Relaxed structures: amorphous Ge34Te37Se29

A learned potential made each cell by melting and quenching, and DFT then relaxed it at 0 K.

A cell of the glass, with its volume free (34 Ge, 29 Se and 37 Te atoms), relaxed in r2SCAN+rVV10:
100
Lattice="14.7277 0 0 0 14.7277 0 0 0 14.7277" pbc="T T T"
Se 5.011 8.373 0.108
Ge 5.758 2.809 0.224
Te 14.71 2.289 0.306
Se 13.44 8.455 0.33
Se 9.634 7.332 0.717
Se 11.153 0.657 0.859
Se 7.12 0.864 0.91
Ge 9.259 2.077 0.866
Ge 2.156 3.439 1.165
Se 6.474 4.906 1.161
Te 8.938 12.109 1.19
Se 3.928 1.901 1.446
Se 12.533 4.785 1.439
Ge 12.019 6.998 1.546
Se 2.153 13.73 1.622
Se 13.032 12.559 1.703
Te 6.287 8.177 2.292
Te 1.229 10.059 2.744
Ge 0.451 12.494 2.722
Se 9.304 3.041 2.982
Se 5.792 12.161 2.983
Se 9.18 13.792 3.434
Ge 7.612 1.282 3.559
Te 1.686 4.466 3.59
Ge 4.754 9.958 3.688
Te 11.434 8.163 3.812
Te 13.077 2.438 3.924
Ge 0.986 1.708 4.303
Te 4.308 4.986 4.362
Ge 7.451 12.514 4.58
Se 4.157 1.12 4.856
Se 0.379 13.552 4.883
Te 12.619 14.572 4.891
Te 13.692 7.255 5.056
Ge 0.276 9.617 5.165
Se 8.536 10.536 5.325
Se 3.333 12.263 5.489
Ge 6.438 9.381 5.557
Te 7.009 6.747 5.673
Se 7.537 3.169 5.903
Te 11.914 11.426 5.885
Ge 5.12 3.031 5.985
Te 10.987 4.553 6.022
Te 2.466 8.444 6.17
Ge 4.558 14.096 6.423
Se 10.104 0.084 6.629
Se 6.897 13.75 6.599
Te 0.993 2.056 7.024
Ge 14.357 11.381 6.987
Ge 9.245 6.177 7.124
Ge 3.5 10.619 7.22
Ge 13.336 1.037 7.255
Te 10.321 8.442 7.565
Ge 12.604 7 7.747
Ge 10.958 2.155 7.778
Se 5.72 10.077 7.792
Ge 11.199 13.002 7.813
Ge 8.549 2.82 8.125
Se 0.851 5.796 8.052
Te 4.332 3.451 8.435
Te 5.04 6.22 8.361
Te 3.478 0.2 8.68
Te 13.727 9.296 8.78
Ge 1.504 8.07 8.877
Te 13.453 13.732 8.933
Te 2.04 11.273 9.283
Se 7.378 1.203 9.4
Te 8.555 5.053 9.387
Te 9.498 12.263 9.579
Se 5.275 13.675 10.098
Ge 9.303 0.058 10.294
Se 11.1 1.573 10.253
Te 12.322 5.017 10.259
Ge 0.172 5.268 10.254
Ge 4.009 11.821 10.834
Te 3.984 6.474 11.026
Te 1.283 3.052 11.11
Te 5.57 9.814 11.174
Te 11.416 8.975 11.656
Te 0.805 7.4 11.755
Ge 3.295 4.264 12.239
Te 7.592 6.914 12.317
Te 5.428 2.758 12.362
Te 8.315 14.498 12.674
Se 12.036 12.849 12.811
Se 2.448 14.678 12.758
Ge 13.158 7.421 12.918
Ge 3.009 12.378 12.991
Te 12.379 4.952 13.132
Ge 9.445 8.465 13.25
Te 9.206 3.331 13.318
Te 0.812 10.975 13.371
Se 8.356 10.635 13.57
Ge 5.894 10.263 13.7
Ge 10.266 13.656 14.219
Ge 13.937 12.869 14.252
Ge 8.239 5.457 14.379
Te 2.663 5.506 14.463
Se 4.883 12.269 14.495
Ge 0.895 14.673 14.552

A cell of the glass, with its volume free (34 Ge, 29 Se and 37 Te atoms), relaxed in r2SCAN+rVV10:
100
Lattice="14.624 0 0 0 14.624 0 0 0 14.624" pbc="T T T"
Te 0.704 6.657 0.031
Ge 3.274 7.701 0.05
Se 8.901 10.961 0.126
Ge 6.693 5.281 0.233
Se 5.171 13.088 0.416
Te 13.592 3.447 0.64
Te 12.815 12.204 0.91
Ge 6.147 0.804 0.975
Te 11.471 1.644 0.984
Se 2.882 1.83 1.281
Ge 9.777 3.586 1.441
Ge 1.702 14.319 1.438
Te 8.69 14.318 1.682
Te 10.761 5.944 1.821
Se 3.348 10.192 1.779
Te 13.814 9.893 2.26
Te 6.029 4.959 2.712
Se 6.722 8.872 2.67
Ge 2.907 12.414 2.708
Se 14.337 14.517 2.7
Te 3.493 6.08 2.819
Ge 12.983 4.8 2.893
Te 0.222 6.995 3.008
Se 8.804 3.369 3.642
Te 5.439 1.109 3.724
Ge 8.05 1.11 3.692
Ge 4.812 9.9 3.681
Te 2.071 3.628 3.762
Te 10.728 9.11 4.013
Te 5.304 12.576 4.081
Ge 0.11 1.605 4.381
Ge 8.169 8.994 4.535
Se 1.501 11.899 4.64
Se 11.81 12.912 4.573
Te 12.277 2.644 4.69
Ge 11.097 0.372 5.533
Se 3.964 8.478 5.534
Ge 14.328 7.384 5.738
Se 7.958 11.045 5.668
Se 8.726 0.254 5.793
Se 8.268 6.921 5.832
Ge 3.406 12.359 5.969
Ge 10.577 7.509 6.111
Se 12.357 5.952 6.241
Se 13.508 9.67 6.177
Ge 10.426 11.098 6.164
Te 1.064 4.424 6.259
Te 5.474 4.671 6.65
Ge 13.302 12.745 6.696
Te 0.03 0.496 6.822
Ge 3.881 10.247 7.132
Te 3.093 14.489 7.405
Se 9.628 3.756 7.717
Ge 7.368 2.653 7.811
Ge 3.19 4.338 7.782
Ge 1.179 7.826 7.949
Te 5.814 14.347 8.072
Te 11.762 14.595 8.11
Se 10.409 8.692 8.185
Ge 5.657 7.077 8.324
Ge 12.713 9.281 8.399
Se 1.933 10.068 8.493
Te 9.431 12.9 8.554
Te 5.96 10.023 8.716
Te 14.109 4.203 9.136
Se 3.247 2.485 9.31
Te 3.047 6.424 9.374
Se 14.019 7.726 9.594
Se 12.91 11.175 9.812
Ge 5.447 12.399 9.756
Ge 9.467 3.513 10.063
Se 7.151 3.055 10.262
Se 7.272 6.79 10.315
Ge 1.099 2.634 10.365
Ge 10.674 11.638 10.437
Se 14.599 0.611 10.75
Se 9.244 9.77 10.994
Te 10.466 5.646 11.234
Te 3.267 12.663 11.19
Te 10.341 1.409 11.295
Te 7.305 13.171 11.558
Te 12.904 4.536 11.834
Te 2.565 8.62 12.143
Te 4.832 1.687 12.421
Ge 12.741 1.745 12.416
Ge 6.443 7.467 12.403
Se 11.141 12.903 12.378
Se 1.494 3.658 12.53
Se 5.607 9.717 12.581
Ge 7.81 10.745 12.655
Ge 4.987 13.74 12.822
Te 4.622 5.661 13.191
Te 11.929 8.68 13.227
Te 1.16 10.694 13.257
Ge 2.478 1.716 13.528
Te 0.891 14.26 13.499
Ge 11.167 11.049 13.927
Te 8.136 3.28 14.066
Se 7.991 7.206 14.194
Ge 14.195 9.02 14.47

A cell of the glass, with its volume free (34 Ge, 29 Se and 37 Te atoms), relaxed in r2SCAN+rVV10:
100
Lattice="14.6634 0 0 0 14.6634 0 0 0 14.6634" pbc="T T T"
Ge 5.63 7.373 0.238
Te 1.898 5.633 0.336
Ge 10.495 0.933 0.846
Se 13.206 0.923 0.922
Se 12.5 12.103 0.856
Se 7.01 1.649 1.018
Te 14.266 7.152 1.067
Se 11.148 8.806 1.134
Te 3.457 8.239 1.43
Se 7.462 8.138 1.606
Ge 6.729 14.006 1.556
Te 3.14 2.207 1.936
Te 10.323 5.225 1.94
Te 4.62 10.752 2.231
Se 8.789 13.057 2.215
Ge 0.679 3.677 2.315
Te 12.907 5.568 2.96
Ge 7.313 2.304 3.294
Se 5.042 13.839 3.282
Ge 1.839 0.194 3.369
Te 6.325 4.678 3.73
Te 9.854 2.102 3.808
Ge 3.94 3.555 4.013
Te 14.158 1.569 4.063
Se 9.076 10.309 4.084
Se 12.946 9.362 4.164
Se 1.049 12.113 4.214
Ge 9.402 14.206 4.211
Ge 3.092 10.793 4.292
Te 1.856 5.006 4.411
Se 1.976 8.678 4.545
Te 11.783 13.315 4.639
Ge 6.202 0.638 4.793
Ge 11.216 10.819 4.99
Ge 0.261 10.117 5.308
Se 5.985 8.292 5.478
Se 2.603 0.412 5.884
Ge 4.432 2.024 5.875
Ge 8.27 8.948 5.87
Se 7.764 13.936 5.936
Te 9.668 6.746 5.959
Te 11.709 3.683 6.345
Se 4.108 11.721 6.286
Ge 0.424 1.46 6.517
Se 13.759 6.886 6.789
Ge 5.496 9.979 7.081
Se 3.171 6.856 7.218
Se 8.027 3.048 7.343
Ge 11.604 7.841 7.34
Se 14.292 14.037 7.438
Te 11.334 10.427 7.531
Se 0.467 10.235 7.699
Se 7.776 10.515 7.659
Ge 13.344 4.852 7.982
Te 4.394 3.398 8.095
Ge 10.205 2.648 8.197
Se 10.42 0.292 8.299
Te 0.735 3.324 8.385
Ge 1.926 8.498 8.514
Ge 6.562 2.304 9.086
Te 7.279 6.748 9.106
Ge 4.634 6.799 9.142
Ge 12.645 14.541 9.06
Te 6.294 14.373 9.155
Te 4.289 9.484 9.471
Se 2.285 0.242 9.68
Te 10.962 7.549 9.821
Ge 12.133 5.238 10.127
Se 10.508 3.524 10.392
Se 12.324 12.623 10.421
Te 0.609 7.324 10.458
Se 3.794 5.301 10.786
Te 8.733 10.589 10.778
Se 13.274 1.408 10.864
Ge 4.3 14.407 10.897
Ge 7.59 8.218 11.293
Te 7.114 2.964 11.487
Ge 0.973 0.676 11.628
Se 3.996 12.259 11.829
Ge 6.053 5.417 11.889
Te 13.346 9.437 12.14
Ge 12.003 14.289 12.15
Te 13.084 5.779 12.487
Ge 2.329 7.487 12.738
Te 9.667 0.29 12.805
Te 9.182 6.737 12.765
Te 5.548 8.909 12.779
Te 0.939 13.076 12.941
Te 4.364 1.188 13.027
Te 1.542 2.819 13.046
Te 9.222 11.005 13.49
Te 13.443 3.301 13.678
Te 0.886 9.56 13.864
Ge 11.816 10.364 14.061
Ge 3.855 13.333 14.136
Ge 13.406 13.762 14.101
Se 6.331 12.747 14.335
Te 10.185 3.454 14.49
Te 5.329 4.853 14.459
Ge 9.114 8.525 14.629

A cell of the glass, with its volume free (34 Ge, 29 Se and 37 Te atoms), relaxed in r2SCAN+rVV10:
100
Lattice="14.6683 0 0 0 14.6683 0 0 0 14.6683" pbc="T T T"
Se 10.784 3.428 0.005
Ge 10.378 1.163 0.247
Ge 14.56 1.67 0.549
Ge 0.798 4.977 0.669
Ge 6.514 10.715 0.783
Se 5.564 12.889 1.087
Se 8.215 1.001 1.251
Te 9.495 6.292 1.459
Te 2.609 6.549 1.644
Te 6.787 6.571 1.694
Se 11.87 0.137 1.797
Ge 1.944 12.15 1.833
Se 1.685 0.769 2.064
Te 12.44 8.49 2.11
Ge 9.781 8.761 2.353
Ge 12.404 11.044 2.366
Te 3.941 4.227 2.479
Se 2.214 9.822 2.573
Se 14.539 4.029 2.713
Se 6.561 10.089 3.099
Ge 1.836 2.807 3.225
Se 10.301 11.888 3.209
Ge 5.77 12.345 3.411
Te 14.277 12.506 3.434
Te 5.354 1.527 3.5
Te 9.511 3.015 3.811
Te 3.419 12.843 4.466
Ge 1.08 10.368 4.665
Ge 7.099 2.97 4.84
Te 14.384 7.855 4.843
Te 7.447 13.802 4.922
Se 9.85 8.402 5.134
Te 6.606 5.512 5.278
Ge 10.19 10.806 5.348
Te 3.765 8.453 5.418
Ge 4.083 0.57 5.772
Te 1.989 2.323 5.772
Te 10.485 4.718 5.792
Te 10.839 14.658 5.842
Te 13.396 1.331 5.936
Ge 12.111 8.401 6.137
Se 6.471 10.191 6.483
Ge 8.205 11.844 6.474
Se 12.215 10.744 6.598
Ge 3.99 10.86 6.886
Se 6.739 2.193 7.109
Ge 12.505 3.6 7.092
Se 14.57 4.844 7.061
Ge 6.116 4.443 7.577
Te 0.348 8.912 7.574
Ge 4.308 7.586 7.781
Te 1.475 13.338 7.793
Se 11.638 7.063 8.14
Te 7.037 7.909 8.255
Ge 14.177 0.234 8.351
Te 3.71 5.118 8.356
Ge 10.686 14.386 8.378
Ge 13.985 6.692 8.472
Ge 3.35 0.407 8.627
Te 8.857 12.613 8.976
Te 5.113 13.136 8.979
Se 12.633 13.338 9.209
Te 3.54 9.422 9.444
Ge 12.113 2.955 9.459
Te 7.767 5.287 9.482
Ge 7.116 0.152 9.599
Se 10.111 1.648 9.609
Se 14.287 1.989 9.958
Te 14.192 10.315 10.081
Se 4.99 2.616 10.415
Se 0.324 6.301 10.578
Ge 5.837 8.598 10.729
Te 11.493 4.892 11.005
Te 10.83 10.166 11.058
Se 6.807 10.823 11.091
Ge 6.272 4.327 11.548
Te 2.429 14.65 11.479
Ge 14.289 8.325 11.647
Ge 4.68 1.062 12.229
Te 3.269 12.111 12.203
Ge 8.585 9.892 12.355
Te 6.835 14.205 12.387
Se 8.174 7.514 12.565
Te 4.482 5.856 12.672
Te 11.902 8.112 12.728
Se 8.143 3.601 12.882
Se 10.712 14.466 13.001
Ge 12.744 3.519 13.092
Te 1.486 8.632 13.44
Te 1.641 3.199 13.657
Te 0.928 11.357 13.658
Se 14.574 14.308 13.675
Ge 6.209 7.369 13.947
Ge 7.075 1.749 13.98
Se 4.961 9.42 14.184
Se 4.734 2.214 14.312
Ge 12.456 13.656 14.44
Te 13.164 5.852 14.465
Se 8.721 10.83 14.568
Se 12.323 11.311 14.65

A cell of the glass, with its volume free (34 Ge, 29 Se and 37 Te atoms), relaxed in r2SCAN+rVV10:
100
Lattice="14.6423 0 0 0 14.6423 0 0 0 14.6423" pbc="T T T"
Ge 14.058 6.862 0.069
Te 7.492 7.393 0.292
Te 11.726 8.296 0.266
Ge 3.818 0.923 0.45
Te 3.571 6.138 0.787
Se 1.672 14.363 0.997
Te 6.357 3.277 1.188
Te 9.639 11.46 1.573
Se 10.182 1.052 1.657
Ge 0.945 4.437 1.661
Ge 7.641 5.423 2.038
Ge 1.774 8.613 1.994
Se 6.517 14.091 2.005
Ge 12.692 0.67 2.051
Se 14.612 6.791 2.423
Se 0.425 10.692 2.407
Te 10.107 4.695 2.498
Te 13.254 3.354 3.001
Ge 7.605 12.213 3.022
Ge 8.386 8.696 3.262
Ge 2.216 14.419 3.258
Se 3.656 1.648 3.639
Te 5.868 10.262 3.62
Se 12.492 12.018 3.781
Ge 9.372 1.008 3.877
Se 3.564 12.562 3.863
Te 10.662 6.96 3.956
Ge 1.904 10.876 4.222
Te 6.684 6.578 4.251
Se 2.865 8.706 4.288
Te 7.272 2.441 4.364
Se 0.212 14.632 4.524
Te 0.543 3.978 5.04
Se 11.474 1.057 5.088
Se 9.449 10.079 5.242
Te 8.57 13.413 5.18
Ge 11.25 13.335 5.334
Se 12.939 8.766 5.443
Ge 8.875 5.806 5.727
Ge 13.348 11.063 5.841
Se 3.552 4.406 5.871
Ge 3.471 2.035 6.006
Ge 0.984 1.503 6.142
Ge 5.884 10.24 6.323
Se 0.984 11.465 6.352
Ge 7.546 3.588 6.794
Ge 8.174 9.46 7.093
Te 11.774 5.345 7.375
Se 12.074 12.424 7.368
Te 5.191 12.535 7.399
Se 9.318 2.02 7.464
Ge 14.3 4.844 7.529
Te 3.77 9.006 7.5
Ge 12.893 7.705 7.593
Te 5.471 1.569 7.683
Se 8.726 7.258 7.696
Te 13.844 1.157 7.987
Se 0.525 7.01 8.07
Ge 3.102 5.097 8.231
Te 5.214 6.761 8.212
Se 11.723 9.274 8.905
Te 8.602 11.09 9.122
Ge 4.433 10.952 9.327
Te 0.357 3.173 9.407
Te 4.433 3.261 9.691
Ge 9.249 2.437 9.78
Te 0.098 11.015 9.91
Te 2.551 14.399 10.083
Se 8.747 4.743 10.192
Ge 2.477 11.883 10.643
Te 7.705 0.594 10.741
Te 6.538 10.217 10.719
Se 11.416 2.385 10.783
Se 11.389 13.293 11.044
Te 12.938 6.137 11.186
Ge 11.761 8.483 11.208
Ge 10.825 4.618 11.383
Te 2.532 5.316 11.389
Te 4.062 7.61 11.374
Se 9.391 7.868 11.585
Ge 13.623 12.729 11.569
Te 0.475 0.236 12.056
Te 4.87 14.206 12.929
Ge 11.409 10.328 12.992
Te 6.285 3.886 13.148
Te 2.221 11.549 13.25
Te 8.821 0.892 13.304
Ge 3.773 4.357 13.487
Ge 11.026 13.664 13.538
Se 0.66 8.594 13.589
Se 10.271 4.61 13.717
Ge 9.75 6.924 13.722
Ge 3.024 8.034 13.725
Se 13.401 11.635 13.701
Se 2.343 2.531 13.893
Te 12.705 1.14 13.963
Te 7.974 11.391 14.013
Se 14.314 4.617 14.158
Te 4.359 10.21 14.313
Ge 6.986 13.809 14.303

A cell of the glass, with its volume free (34 Ge, 29 Se and 37 Te atoms), relaxed in r2SCAN+rVV10:
100
Lattice="14.7191 0 0 0 14.7191 0 0 0 14.7191" pbc="T T T"
Te 11.439 7.699 0
Ge 6.838 11.799 0.034
Ge 1.921 3.146 0.109
Te 14.263 2.338 0.711
Ge 8.285 3.642 1.042
Te 13.54 13.129 1.008
Se 2.993 14.538 0.973
Se 10.372 2.517 1.219
Te 5.003 10.204 1.174
Se 8.635 5.959 1.602
Ge 4.961 4.371 1.839
Te 14.305 9.055 2.076
Se 2.894 3.318 2.275
Se 6.607 2.742 2.447
Ge 2.225 10.243 2.37
Ge 12.057 5.29 2.729
Ge 12.924 11.151 2.835
Te 10.079 11.763 2.936
Se 1.893 12.593 3.141
Te 7.311 13.054 3.234
Ge 6.234 10.68 3.408
Te 4.746 6.356 3.5
Ge 7.33 6.574 3.544
Te 0.045 5.273 3.738
Te 11.07 14.281 3.69
Te 8.22 9.009 3.986
Te 11.19 7.484 4.176
Se 11.469 3.486 4.472
Te 14.631 0.896 4.678
Se 4.233 0.191 4.795
Ge 14.069 7.587 4.954
Se 13.966 11.488 4.97
Ge 3.184 12.805 5.095
Ge 13.725 3.32 5.186
Se 8.082 5.116 5.282
Te 1.945 8.62 5.401
Te 4.761 10.784 5.556
Ge 12.209 12.886 5.62
Ge 8.62 13.997 5.713
Te 3.342 4.025 5.924
Se 7.412 1.576 6.001
Ge 10.823 5.748 6.259
Te 10.298 11.242 6.418
Ge 5.605 0.34 6.748
Se 5.317 7.515 6.809
Ge 1.136 0.507 6.967
Se 1.896 12.964 7.092
Ge 7.322 6.297 7.238
Te 13.403 6.442 7.325
Te 6.715 12.803 7.63
Ge 2.705 2.317 7.738
Te 10.296 0.642 7.835
Te 13.729 3.695 7.779
Ge 1.904 8.607 7.947
Ge 12.305 13.707 7.924
Ge 4.195 5.609 7.964
Te 9.414 7.784 7.986
Se 14.633 9.788 8.591
Se 4.472 1.051 8.709
Se 11.586 11.571 8.705
Te 6.657 4.428 8.92
Te 14.209 0.351 9.033
Te 9.458 3.744 8.974
Se 2.12 6.503 8.971
Te 3.936 10.039 9.023
Ge 8.398 14.155 9.264
Te 1.661 3.233 9.997
Ge 9.858 6.047 9.984
Ge 5.234 7.864 10.323
Se 6.939 9.793 10.531
Te 12.36 5.957 10.738
Ge 0.447 10.359 10.811
Se 7.392 0.941 10.869
Se 2.681 11.198 10.916
Se 9.315 12.662 10.881
Te 4.106 3.661 11.317
Se 10.893 9.767 11.563
Te 13.734 12.318 11.816
Ge 8.516 8.89 11.971
Te 11.709 1.591 12.066
Te 8.413 6.334 12.12
Se 3.662 8.043 12.304
Ge 7.668 13.734 12.282
Te 1.096 14.265 12.266
Ge 12.342 7.966 12.354
Se 0.019 8.501 12.365
Se 5.674 12.551 12.741
Ge 3.558 5.755 12.827
Te 13.098 3.616 13.215
Se 7.868 3.172 13.438
Te 3.455 1.343 13.616
Ge 9.719 1.656 13.78
Se 1.497 5.324 13.92
Se 8.236 9.622 14.24
Ge 10.717 10.306 14.211
Ge 14.012 10.532 14.323
Te 5.604 5.689 14.402
Se 1.81 10.958 14.534
Te 8.817 14.068 14.592
Ge 1.247 13.309 14.682
